Relaxed surfaces of Sb8FeF64B7 (Pm)

Miller indices refer to the conventional cell with roughly a = 11.4 Å, b = 13.1 Å, c = 7.4 Å, beta = 112.6°. A slab's termination, or an adsorbate's site, needn't be the most stable one. Unless it was free, the lattice is the bulk crystal's, which may come from another functional.

A (011) slab (14 B, 128 F, 2 Fe and 16 Sb atoms, net moment 6 μB), relaxed in r2SCAN+rVV10 with the first 75 atoms held:
160
Lattice="11.5533 0 0 2.9939 15.0257 0 0 0 28.6422" pbc="T T F"
B 8.612 1.978 11.422
F 8.59 3.295 11.358
F 5.881 11.335 11.479
F 7.281 9.046 11.713
F 13.012 9.04 11.722
F 4.332 9.11 11.712
F 10.011 9.098 11.727
Sb 5.717 5.332 11.828
Sb 11.493 5.307 11.877
Sb 13.426 12.801 11.914
F 1.744 1.316 12.18
F 3.987 1.355 12.258
F 7.449 1.504 12.369
F 9.693 1.533 12.418
F 8.734 13.867 12.373
F 3.022 14.124 12.57
F 5.881 14.021 12.837
F 11.601 14.228 12.763
F 5.722 6.884 12.852
F 11.487 6.884 12.868
F 8.59 6.919 13.189
F 2.854 7.053 13.255
F 1.033 4.52 13.435
F 6.811 4.542 13.391
F 10.344 4.536 13.403
F 4.567 4.555 13.366
F 10.457 11.883 13.73
F 13.212 11.915 13.668
Sb 2.824 0.595 13.779
F 4.381 11.829 13.839
Sb 8.521 0.712 13.913
F 7.383 11.782 13.931
F 11.612 9.749 14.08
F 2.949 9.151 14.219
F 5.828 9.582 14.185
B 5.662 4.074 14.317
B 8.612 7.648 14.287
B 2.88 7.842 14.317
F 8.634 8.961 14.279
F 2.778 2.355 14.389
F 11.436 2.731 14.409
F 5.664 2.753 14.368
B 11.457 4.05 14.365
F 8.513 2.418 14.643
F 1.338 0.127 14.766
F 7.018 0.123 14.785
F 4.287 0.165 14.819
F 10.018 0.161 14.829
Sb 5.847 11.322 14.841
Fe 11.606 11.296 14.892
F 9.693 7.11 15.237
F 7.449 7.166 15.231
F 3.987 7.344 15.285
F 1.744 7.43 15.271
F 5.664 4.816 15.411
F 11.436 4.796 15.453
F 2.778 5.035 15.744
F 11.612 12.868 15.657
F 8.513 4.794 15.844
F 5.828 12.883 15.853
F 12.729 10.696 16.08
F 10.115 10.632 16.206
F 2.949 13.11 16.22
F 6.915 10.525 16.417
F 4.671 10.553 16.363
F 8.634 13.175 16.409
Sb 8.521 6.393 16.784
Sb 2.824 6.571 16.799
F 1.252 2.774 16.888
F 4.206 2.769 16.899
F 7.009 2.74 16.957
F 10.021 2.72 16.996
F 2.728 0.529 17.235
F 8.493 0.517 17.245
F 11.581 8.431 17.288
F 11.541 10.118 7.134
F 5.902 10.301 7.189
F 10.69 0.08 7.658
F 7.399 14.927 7.767
F 10.319 14.891 7.86
F 3.167 12.931 8.085
F 8.83 12.646 8.159
B 11.594 10.77 8.267
B 5.917 10.994 8.306
F 11.642 12.082 8.341
F 6.004 12.307 8.311
Sb 8.822 14.386 8.81
Fe 3.08 14.443 8.927
F 12.679 10.167 9.185
F 10.433 10.257 9.209
F 4.765 10.526 9.221
F 7.007 10.414 9.259
F 11.658 0.956 9.725
F 5.767 8.107 9.687
F 11.485 7.862 9.789
F 5.815 0.887 9.867
F 4.298 13.874 10.036
F 2.958 1.23 10.159
F 13.172 13.74 10.162
F 7.658 13.59 10.327
F 8.632 1.214 10.354
F 9.908 13.573 10.376
Sb 11.514 9.452 10.734
Sb 5.82 9.633 10.745
F 4.259 5.843 10.824
F 7.191 5.83 10.84
F 1.436 5.793 10.915
F 10.025 5.803 10.876
F 5.718 3.584 11.199
F 11.489 3.562 11.246
F 3.042 11.519 11.222
B 2.877 1.873 11.303
F 11.621 11.271 11.287
F 8.743 11.792 11.346
B 8.74 13.112 11.289
F 2.848 3.196 11.352
B 5.739 10.069 17.324
B 2.887 13.797 17.339
F 11.421 0.096 17.35
F 5.62 0.248 17.385
F 8.573 8.2 17.358
F 5.743 8.747 17.388
F 2.89 8.281 17.509
B 8.62 13.958 17.459
F 1.354 6.045 17.784
F 4.278 5.982 17.775
F 7.044 6.028 17.817
F 9.98 5.982 17.829
Sb 8.5 2.244 17.926
Sb 2.723 2.271 17.876
Sb 10.448 9.748 17.998
F 13.306 13.273 18.234
F 4 13.305 18.296
F 5.747 10.804 18.425
F 7.469 13.511 18.426
F 9.716 13.515 18.46
F 11.596 11.102 18.602
F 2.891 10.949 18.823
F 2.721 3.814 18.904
F 8.499 3.809 18.925
F 8.593 11.22 18.977
F 1.581 1.476 19.413
F 3.825 1.48 19.431
F 9.625 1.441 19.464
F 7.384 1.458 19.462
F 10.328 8.89 19.699
Sb 2.842 12.514 19.813
Sb 8.557 12.813 20.005
B 2.685 0.959 20.338
F 11.488 14.616 20.336
F 5.691 14.659 20.317
B 8.516 0.913 20.378
F 14.358 14.271 20.429
F 8.565 14.554 20.641
F 12.961 12.009 20.861
F 4.295 12.053 20.856
F 7.104 12.243 20.979
F 9.989 12.245 21.015
F 2.679 1.621 21.473
F 8.513 1.564 21.519

A (100) slab (7 B, 64 F, 1 Fe and 8 Sb atoms, net moment 3 μB), relaxed in r2SCAN+rVV10 with the first 36 atoms held:
80
Lattice="7.4099 0 0 0 13.41 0 0 0 24.1758" pbc="T T F"
F 4.3 4.851 10.033
Sb 4.138 6.705 9.969
F 4.3 8.559 10.033
Fe 4.083 0 10.068
F 4.056 1.748 10.063
F 4.056 11.662 10.063
Sb 0.295 0 10.385
F 1.858 3.444 10.622
F 1.858 9.967 10.622
F 2.57 6.705 10.939
F 2.18 0 10.983
B 6.703 6.705 11.062
F 7.292 5.548 11.3
F 7.292 7.862 11.3
F 7.231 1.476 11.431
F 7.231 11.934 11.431
F 4.847 0 11.633
F 5.293 6.705 11.674
F 5.304 3.28 12.456
F 5.304 10.13 12.456
F 3.366 4.525 12.814
F 3.366 8.885 12.814
F 3.248 2.218 12.866
F 3.248 11.192 12.866
B 3.897 3.342 13.076
B 3.897 10.068 13.076
F 0.66 3.386 13.234
F 0.66 10.025 13.234
F 1.334 6.705 13.438
F 1.255 0 13.551
F 6.261 5.204 14.009
F 6.261 8.206 14.009
F 6.336 1.505 14.162
Sb 6.47 3.357 14.152
Sb 6.47 10.053 14.152
F 6.336 11.905 14.162
F 0.35 3.577 7.13
F 0.35 9.833 7.13
F 5.745 2.427 7.499
F 5.741 4.733 7.46
F 5.741 8.677 7.46
F 5.745 10.983 7.499
F 3.027 3.396 7.832
B 6.312 3.583 7.753
B 6.312 9.827 7.753
F 3.027 10.014 7.832
F 3.756 6.705 8.162
F 3.356 0 8.49
F 1.127 1.674 8.739
F 1.127 11.736 8.739
Sb 1.485 3.534 8.826
F 1.41 5.384 8.761
F 1.41 8.026 8.761
Sb 1.485 9.876 8.826
F 6.857 3.612 9.184
F 6.857 9.798 9.184
F 6.032 0 9.3
F 6.165 6.705 9.608
F 4.443 3.349 14.521
F 4.443 10.061 14.521
F 3.731 0 14.946
F 3.798 6.705 14.876
Sb 1.767 6.705 15.232
Sb 1.704 0 15.342
F 1.937 4.858 15.32
F 1.937 8.552 15.32
F 1.869 1.849 15.408
F 1.869 11.561 15.408
F 6.893 3.439 15.946
F 6.893 9.971 15.946
F 0.183 6.705 16.184
F 0.153 0 16.344
B 4.333 6.705 16.322
B 4.295 0 16.375
F 4.879 1.154 16.629
F 4.916 5.552 16.582
F 4.916 7.858 16.582
F 4.879 12.256 16.629
F 2.913 6.705 16.94
F 2.881 0 17.023

A (11-1) slab (14 B, 128 F, 2 Fe and 16 Sb atoms, net moment 6 μB), relaxed in r2SCAN+rVV10 with the first 112 atoms held:
160
Lattice="10.9182 0 0 -1.8608 15.2077 0 0 0 31.4879" pbc="T T F"
F 5.375 2.781 11.396
F 3.444 4.108 11.409
F -1.031 10.143 11.371
F 8.008 11.533 11.358
F 5.516 8.603 11.542
F 3.171 10.242 11.599
F 6.044 13.834 12.062
F 5.494 0.248 12.221
F 1.43 6.171 12.173
F 1.215 12.095 12.183
F 5.547 6.078 12.346
F 9.947 7.629 12.268
F -1.15 13.691 12.329
F 7.467 4.749 12.381
B 7.067 6.005 12.483
F 3.584 2.082 12.555
F 8.109 9.539 12.601
F 5.582 11.297 12.884
F 0.987 3.639 12.975
Sb 5.519 1.819 13.211
F 7.362 1.908 13.226
Sb -0.892 9.22 13.219
F 0.943 9.335 13.173
F 7.467 6.787 13.471
F 3.444 7.952 13.465
Sb 0.322 13.056 13.516
F 9.869 0.489 13.585
F 3.627 12.993 13.634
Sb 5.473 13.007 13.608
F 1.215 14.698 13.576
Sb 0.884 5.34 13.726
F 9.96 5.305 13.791
F -1.038 11.02 13.813
F 5.328 3.526 13.935
F 7.407 12.667 14.244
F 2.825 5.015 14.334
B 3.831 8.784 14.418
F 3.464 10.046 14.441
B 10.224 1.291 14.562
F 5.375 8.699 14.561
F 5.582 14.559 14.628
F 0.83 1.25 14.749
F 9.802 2.536 14.665
F 0.987 6.909 14.724
F 5.032 1.005 14.793
F 9.496 8.512 14.826
F 1.373 12.267 14.992
F 7.722 4.508 15.281
F 5.328 6.174 15.351
F 5.609 12.032 15.43
F -1.038 13.94 15.375
F 1.045 4.372 15.537
F 7.518 10.688 15.49
F 2.964 3.038 15.577
B 7.124 11.944 15.595
B 2.586 4.299 15.673
F 3.584 8.123 15.786
F 9.969 0.562 15.934
F 0.954 9.76 15.973
F 7.377 1.963 16.124
F 7.362 7.661 16.303
F 2.804 0.2 16.421
Sb 5.519 7.723 16.369
Sb 0.969 0.225 16.541
F -0.743 11.434 16.548
F 3.464 13.958 16.533
F 9.802 6.116 16.58
F 7.518 12.73 16.582
F 2.964 5.079 16.668
Sb 7.24 3.669 16.85
Fe 0.966 11.29 16.819
F 5.398 3.648 16.889
F 5.494 9.419 17.126
F 2.673 11.126 17.124
F 0.89 1.899 17.337
F 9.185 3.342 17.462
B -0.695 6.892 17.559
F 0.954 12.842 17.621
B 3.831 14.678 17.57
F 5.304 0.725 17.733
F 0.83 6.76 17.696
F 9.869 8.15 17.683
F 5.375 14.606 17.72
F 7.377 5.22 17.867
F 5.032 6.859 17.924
F -1.422 14.489 18.023
F 7.905 10.451 18.387
F 3.291 2.788 18.497
F 3.076 8.712 18.508
F 5.494 12.073 18.545
F 0.89 4.247 18.593
F 9.328 1.366 18.706
F 7.408 2.695 18.671
F 0.711 10.309 18.653
B 8.928 2.622 18.808
F 9.969 6.156 18.926
F 3.584 13.907 18.879
F 7.442 7.915 19.208
F 2.848 0.256 19.3
Sb 0.969 5.838 19.543
F 2.804 5.952 19.498
Sb 5.519 13.644 19.535
F 7.362 13.733 19.551
F 9.328 3.404 19.796
Sb 2.183 9.673 19.841
Sb 7.334 9.625 19.932
F 3.076 11.316 19.901
F -1.049 12.314 19.91
F 5.488 9.611 19.958
F 0.902 1.922 20.116
Sb 2.745 1.958 20.05
F 0.822 7.637 20.138
F 1.51 11.632 7.19
B 2.001 12.362 8.168
F 3.541 12.127 8.265
F 1.765 13.649 8.269
F 5.86 7.889 8.951
F 3.365 9.587 9.024
F 1.742 11.647 9.517
F -0.875 13.339 9.575
F 5.528 5.348 9.803
F 5.497 10.972 9.911
Sb 3.657 11.114 10.041
F 3.464 2.152 10.198
F 7.944 9.504 10.249
F 8.335 14.957 10.248
F 3.536 7.049 10.538
Sb 5.379 7.05 10.522
Fe -0.913 14.741 10.59
F 0.804 14.583 10.839
F 3.743 12.782 10.851
F 7.324 6.732 11.143
B 3.835 2.854 11.242
B 8.358 10.273 11.228
F 0.995 1.08 11.369
F 7.178 0.144 20.25
F 4.703 1.625 20.63
F 9.277 9.284 20.578
B -0.728 13.15 20.866
F -1.149 14.393 20.927
F 2.857 3.525 21.043
F 7.44 11.157 20.977
F 5.086 12.827 21.134
F 0.815 13.122 21.077
F 0.503 5.154 21.186
F 3.155 8.874 21.286
F 9.402 7.308 21.821
F 7.48 8.635 21.752
F 2.947 14.801 21.786
B 4.482 0.868 21.941
F 2.938 0.996 21.855
B 8.997 8.564 21.908
F 0.862 10.645 21.89
F -0.992 12.469 22.252
F 9.384 9.332 22.913
Sb 0.926 12.23 22.915
F 4.931 1.57 22.957
F 2.766 12.166 22.998
F 0.773 13.936 23.62
F 0.387 11.37 24.456

A (10-1) slab (14 B, 128 F, 2 Fe and 16 Sb atoms, net moment 6 μB), relaxed in r2SCAN+rVV10 with the first 80 atoms held:
160
Lattice="10.9182 0 0 0 13.41 0 0 0 29.8606" pbc="T T F"
F 3.076 1.476 11.528
B 10.224 3.529 11.549
B 10.224 9.881 11.549
F 3.076 11.934 11.528
F 2.964 5.548 11.62
F 2.964 7.862 11.62
F 0.83 3.581 11.732
F 0.83 9.829 11.732
F 5.032 3.386 11.887
F 5.032 10.025 11.887
Sb 2.183 0 12.25
F 5.488 0 12.383
Sb 7.334 0 12.354
Sb 7.24 6.705 12.444
F 7.442 1.849 12.522
F 5.398 6.705 12.489
F 7.442 11.561 12.522
F 7.377 4.858 12.609
F 7.377 8.552 12.609
F 9.268 0 13.075
F 9.969 3.533 13.102
F 9.185 6.705 13.138
F 9.969 9.877 13.102
F 0.822 1.656 13.472
F 0.822 11.754 13.472
F 2.804 3.444 13.702
F 0.89 5.374 13.709
F 0.89 8.036 13.709
F 2.804 9.967 13.702
Sb 0.969 3.523 13.796
Sb 0.969 9.887 13.796
F 3.234 0 13.923
F 3.291 6.705 14.312
F 7.47 0 14.421
F 5.325 2.218 14.485
F 7.408 6.705 14.509
F 5.325 11.192 14.485
B 8.985 0 14.608
F 5.304 4.525 14.612
F 5.304 8.885 14.612
B 8.928 6.705 14.665
F 9.378 1.158 15.107
B 5.692 3.342 15.06
B 5.692 10.068 15.06
F 9.378 12.252 15.107
F 7.236 3.35 15.226
F 9.328 5.549 15.167
F 9.328 7.861 15.167
F 7.236 10.06 15.226
F 0.438 3.389 15.548
F 0.438 10.021 15.548
F 1.118 0 15.689
Fe 2.827 0 15.996
F 2.815 1.748 15.971
F 2.815 11.662 15.971
F 0.902 6.705 16.148
Sb 2.745 6.705 16.074
F 2.848 4.851 16.214
F 2.848 8.559 16.214
F 4.534 0 16.342
F 5.445 3.28 16.578
F 5.445 10.13 16.578
F 4.685 6.705 16.764
F 7.355 1.505 17.148
F 7.188 5.204 17.114
F 7.188 8.206 17.114
F 7.355 11.905 17.148
Sb 7.38 3.357 17.28
F 9.223 3.443 17.252
F 9.223 9.967 17.252
Sb 7.38 10.053 17.28
F 9.766 0 17.774
F 9.583 6.705 17.838
F 2.572 0 18.075
F 2.906 6.705 18.127
F 0.811 2.361 18.238
F 0.745 4.675 18.225
F 0.745 8.735 18.225
F 0.811 11.049 18.238
B 4.447 6.705 18.282
F 1.334 6.705 7.101
F 3.406 2.296 7.316
F 3.406 11.114 7.316
F 3.407 4.592 7.488
F 3.407 8.818 7.488
B 3.785 3.4 7.914
B 3.785 10.01 7.914
F 5.339 3.393 8.063
F 5.339 10.017 8.063
F 10.157 0 8.442
F 0.931 1.729 8.803
F 0.931 11.681 8.803
Fe 0.896 0 8.899
Sb 0.875 6.705 8.886
F 9.948 6.705 8.865
F 1.006 4.864 9.084
F 1.006 8.546 9.084
F 2.621 0 9.154
F 3.567 3.309 9.436
F 3.567 10.101 9.436
F 2.825 6.705 9.596
F 5.51 1.529 9.971
F 7.36 3.469 10.043
F 5.344 5.228 9.97
F 5.344 8.182 9.97
F 7.36 9.942 10.043
F 5.51 11.881 9.971
Sb 5.513 3.38 10.103
Sb 5.513 10.03 10.103
F 7.921 0 10.609
F 7.747 6.705 10.674
F 0.673 0 10.928
F 1.043 6.705 10.96
F 9.869 2.36 11.067
F 9.799 4.673 11.055
B 2.58 6.705 11.099
F 9.799 8.737 11.055
F 9.869 11.05 11.067
F 4.905 1.484 18.743
B 1.158 3.528 18.719
B 1.158 9.882 18.719
F 4.905 11.927 18.743
F 4.825 5.55 18.801
F 4.825 7.86 18.801
F 2.689 3.575 18.925
F 2.689 9.835 18.925
F 6.892 3.384 19.062
F 6.892 10.026 19.062
Sb 4.027 0 19.478
Sb 9.178 0 19.513
F 7.333 0 19.585
Sb 9.092 6.705 19.61
F 9.282 1.845 19.702
F 7.249 6.705 19.713
F 9.282 11.565 19.702
F 9.214 4.861 19.789
F 9.214 8.549 19.789
F 0.198 0 20.256
F 0.887 3.544 20.275
F 0.119 6.705 20.312
F 0.887 9.866 20.275
F 2.68 1.719 20.77
F 2.694 5.437 20.832
F 2.694 7.973 20.832
F 2.68 11.691 20.77
F 4.635 3.528 21.032
Sb 2.794 3.598 20.98
Sb 2.794 9.812 20.98
F 4.635 9.882 21.032
F 5.02 0 21.113
F 9.317 0 21.59
F 9.265 6.705 21.682
B 10.828 0 21.769
B 10.783 6.705 21.829
F 0.306 1.15 22.291
F 0.265 5.555 22.346
F 0.265 7.855 22.346
F 0.306 12.26 22.291
F 2.323 3.51 22.759
F 2.323 9.9 22.759

A (001) slab (14 B, 128 F, 2 Fe and 16 Sb atoms, net moment 8 μB), relaxed in r2SCAN+rVV10 with the first 60 atoms held:
160
Lattice="11.5533 0 0 0 13.41 0 0 0 27.396" pbc="T T F"
B 2.748 0 11.247
B 2.668 6.705 11.256
B 8.463 6.705 11.31
F 2.747 1.158 11.882
F 8.587 1.476 11.942
F 2.67 5.549 11.898
F 8.442 5.548 11.944
F 2.67 7.861 11.898
F 8.442 7.862 11.944
F 8.587 11.934 11.942
F 2.747 12.252 11.882
Sb 7.438 0 11.953
F 5.613 1.656 12.067
F 11.337 5.204 12.096
F 11.337 8.206 12.096
F 5.613 11.754 12.067
F 11.447 1.505 12.226
F 11.447 11.905 12.226
Sb 11.384 3.357 12.345
F 5.519 5.374 12.295
F 5.519 8.036 12.295
Sb 11.384 10.053 12.345
Sb 5.527 3.523 12.412
Sb 5.527 9.887 12.412
F 9.898 3.386 13.438
F 9.898 10.025 13.438
F 1.293 3.443 13.467
F 4.024 3.389 13.456
F 7.024 3.444 13.478
F 1.293 9.967 13.467
F 4.024 10.021 13.456
F 7.024 9.967 13.478
F 7.224 0 13.918
F 4.469 0 13.988
F 9.947 0 14.11
F 1.212 6.705 14.15
F 9.811 6.705 14.137
F 1.395 0 14.213
F 4.015 6.705 14.214
F 7.027 6.705 14.258
Sb 11.413 0 15.233
Sb 11.283 6.705 15.245
Fe 5.618 0 15.29
F 5.624 1.748 15.263
Sb 5.505 6.705 15.3
F 5.624 11.662 15.263
F 11.393 1.849 15.432
F 11.393 11.561 15.432
F 5.499 4.851 15.474
F 11.287 4.858 15.459
F 5.499 8.559 15.474
F 11.287 8.552 15.459
F 8.515 2.218 15.656
F 8.42 4.525 15.743
F 2.602 4.675 15.745
F 2.602 8.735 15.745
F 8.42 8.885 15.743
F 8.515 11.192 15.656
F 2.646 2.361 15.796
F 2.646 11.049 15.796
F 3.928 0 7.239
F 4.082 6.705 7.315
F 1.053 0 7.368
F 1.171 6.705 7.352
F 6.991 6.705 7.368
F 9.905 6.705 7.4
F 9.907 0 7.57
F 6.587 0 7.811
Fe 8.283 0 8.157
F 8.289 1.736 8.239
F 8.289 11.674 8.239
Sb 2.539 0 8.448
Sb 2.64 6.705 8.463
Sb 8.436 6.705 8.513
F 2.599 1.842 8.697
F 2.652 4.863 8.702
F 2.652 8.547 8.702
F 2.599 11.568 8.697
F 8.428 4.864 8.755
F 8.428 8.546 8.755
F 11.353 2.194 8.904
F 11.318 4.503 8.95
F 11.318 8.907 8.95
F 11.353 11.216 8.904
F 5.515 2.408 8.983
F 5.517 4.719 9.008
F 5.517 8.691 9.008
F 5.515 11.002 8.983
B 11.326 3.33 9.557
B 5.539 3.551 9.615
B 5.539 9.859 9.615
B 11.326 10.08 9.557
F 3.766 0 10.147
F 1.533 0 10.246
F 8.432 0 10.151
F 1.537 6.705 10.217
F 3.782 6.705 10.207
F 7.321 6.705 10.259
F 9.569 6.705 10.265
F 6.137 0 10.633
F 0.929 3.338 10.626
F 10.234 3.297 10.635
F 0.929 10.072 10.626
F 10.234 10.113 10.635
F 4.408 3.536 10.722
F 6.654 3.561 10.692
F 6.654 9.849 10.692
F 4.408 9.874 10.722
B 8.458 3.343 16.335
B 8.458 10.067 16.335
B 2.624 3.528 16.387
B 2.624 9.882 16.387
F 6.87 0 16.484
F 0.936 0 16.998
F 4.21 0 16.99
F 10.251 0 16.955
F 0.836 6.705 16.999
F 4.378 6.705 17.029
F 10.151 6.705 16.988
F 6.614 6.705 17.05
F 7.338 3.281 17.385
F 9.584 3.353 17.405
F 1.457 3.554 17.449
F 1.457 9.856 17.449
F 7.338 10.129 17.385
F 9.584 10.057 17.405
F 3.714 3.573 17.483
F 3.714 9.838 17.483
B 11.332 0 18.019
B 11.254 6.705 18.034
B 5.503 6.705 18.09
F 5.842 1.459 18.591
F 5.842 11.951 18.591
F 11.337 1.151 18.675
F 5.484 5.553 18.742
F 11.261 5.554 18.691
F 5.484 7.857 18.742
F 11.261 7.856 18.691
F 11.337 12.259 18.675
Sb 4.672 0 18.896
F 2.554 1.702 18.897
F 8.367 5.178 18.872
F 8.367 8.232 18.872
F 2.554 11.708 18.897
F 8.544 1.492 18.978
F 2.574 5.407 19.033
F 2.574 8.003 19.033
F 8.544 11.918 18.978
Sb 8.438 3.336 19.122
Sb 8.438 10.074 19.122
Sb 2.54 3.563 19.168
Sb 2.54 9.847 19.168
F 7.016 3.335 20.305
F 3.99 3.436 20.307
F 9.888 3.438 20.264
F 1.111 3.486 20.326
F 1.111 9.924 20.326
F 3.99 9.974 20.307
F 9.888 9.972 20.264
F 7.016 10.075 20.305

A (110) slab (14 B, 128 F, 2 Fe and 16 Sb atoms, net moment 6 μB), relaxed in r2SCAN+rVV10 with the first 78 atoms held:
160
Lattice="7.4099 0 0 2.7418 17.0739 0 0 0 30.7905" pbc="T T F"
F 6.099 12.509 11.545
F 1.948 6.381 11.617
F 6.798 14.855 11.698
F 3.366 1.665 12.139
F 8.774 13.009 12.18
F 8.489 10.075 12.27
F 3.795 4.653 12.409
F 5.304 0.465 12.629
F 6.261 2.938 12.658
Sb 1.754 4.874 12.689
F 3.075 8.898 12.671
F 3.879 11.376 12.782
Fe 6.825 13.485 12.783
F 2.563 15.489 12.941
F 4.913 6.609 13.024
Sb 3.037 13.682 13.032
B 3.897 0.898 13.078
F 0.66 1.03 13.175
B 1.636 9.295 13.168
F 5.792 9.462 13.154
F 7.563 5.439 13.406
B 4.327 5.54 13.534
F 4.921 14.052 13.502
F 5.99 16.959 13.608
F 8.46 8.22 13.654
Sb 6.47 1.576 13.913
F 1.948 3.479 13.904
F 6.798 12.11 13.861
F 2.914 5.931 14.031
Sb 4.23 9.947 13.985
F 7.588 14.454 14.013
F 4.445 1.803 14.214
F 2.197 10.139 14.322
F 4.913 4.794 14.454
F 2.563 13.17 14.768
F 6.336 0.127 15.067
F 4.125 8.46 15.088
F 6.905 2.752 15.268
F 6.489 7.042 15.44
F 4.6 11.124 15.35
F 3.996 15.641 15.519
F 1.879 1.169 15.833
F 7.041 9.654 15.759
F 1.05 5.031 16.168
F 5.99 13.475 16.354
F 3.075 3.916 16.598
F 1.498 7.935 16.573
F 6.466 16.512 16.624
F 4.125 6.369 16.736
F 8.046 12.388 16.689
Sb 6.88 8.158 16.856
F 9.078 14.837 16.93
Sb 4.431 16.752 16.928
B 1.636 4.306 17.1
F 4.868 1.384 17.223
F 2.623 9.89 17.185
B 6.639 12.723 17.215
F 5.792 4.254 17.258
F 3.402 12.786 17.366
F 1.079 3.251 17.648
F 5.312 8.759 17.618
F 0.137 0.292 17.708
B 4.286 0.317 17.739
B 2.035 8.834 17.715
F 6.108 11.63 17.741
Sb 4.23 4.948 17.925
F 7.041 6.741 18.054
Sb 9.212 13.377 18.069
F 4.621 15.338 18.122
F 2.197 5.231 18.19
F 8.035 9.213 18.195
F 2.874 0.724 18.256
F 7.187 13.616 18.361
F 2.623 8.073 18.617
F 7.61 16.639 18.656
F 3.879 3.445 19.033
F 9.003 11.838 19.1
F 4.6 6 19.388
F 3.714 0.714 6.918
F 8.699 9.162 7.188
F 4.422 3.259 7.425
F 2.051 11.709 7.581
F 8.453 15.51 7.802
F 3.325 6.893 8.053
F 6.123 1.408 8.243
F 3.088 14.448 8.264
F 4.152 16.89 8.349
Sb 4.096 1.725 8.416
F 5.355 5.799 8.442
F 3.768 9.887 8.407
F 6.345 8.251 8.625
Sb 1.739 10.215 8.637
B 9.06 14.832 8.754
F 7.223 3.359 8.914
F 5.777 14.766 8.906
B 3.943 6.154 8.952
F 8.082 6.233 9.023
F 4.916 11.829 9.007
F 2.478 2.323 9.068
F 7.563 10.847 9.33
F 8.516 13.785 9.335
B 6.637 2.289 9.411
F 4.135 0.246 9.549
F 3.385 5.071 9.468
B 4.325 10.776 9.53
Sb 4.236 15.507 9.584
Sb 6.515 6.82 9.801
F 1.832 8.77 9.806
F 9.608 15.796 9.817
F 5.214 2.649 9.88
F 2.909 11.188 10.029
F 4.477 7.045 10.086
F 7.22 1.513 10.305
F 4.895 10.016 10.447
F 3.88 14.022 10.712
F 6.326 5.298 10.853
F 4.598 16.579 11.032
F 6.94 7.894 11.236
F 1.351 3.764 11.273
F 9.645 14.426 19.524
F 4.082 10.32 19.561
F 6.032 1.949 19.846
F 6.771 4.282 19.949
F 4.705 12.917 19.915
F 6.152 8.256 20.353
F 1.32 2.414 20.491
F 6.548 11.174 20.708
F 3.944 16.59 20.685
F 8.084 7.048 20.859
F 1.716 9.475 21.002
Sb 4.507 11.408 20.987
Fe 6.78 2.937 21.066
F 5.894 15.355 21.098
F 2.539 4.849 21.173
F 3.984 0.732 21.306
Sb 3.024 3.05 21.315
B 6.672 7.481 21.295
F 7.664 13.136 21.311
F 3.435 7.496 21.561
B 4.459 15.763 21.569
F 2.922 11.996 21.725
F 8.633 15.898 21.688
F 4.871 3.549 21.789
F 6.015 6.468 21.807
B 7.084 12.065 21.833
F 3.825 14.696 22.005
F 6.718 1.588 22.17
Sb 1.818 8.078 22.234
F 4.677 10.007 22.192
F 7.543 3.92 22.272
F 5.671 12.452 22.328
F 7.203 8.381 22.438
Sb 7.037 16.346 22.478
F 7.683 11.336 22.752
F 5.003 16.557 22.775
F 2.572 2.648 23.081
F 1.56 6.611 23.331
F 6.896 14.822 23.522
F 2.249 9.202 23.635
F 4.679 0.384 23.894
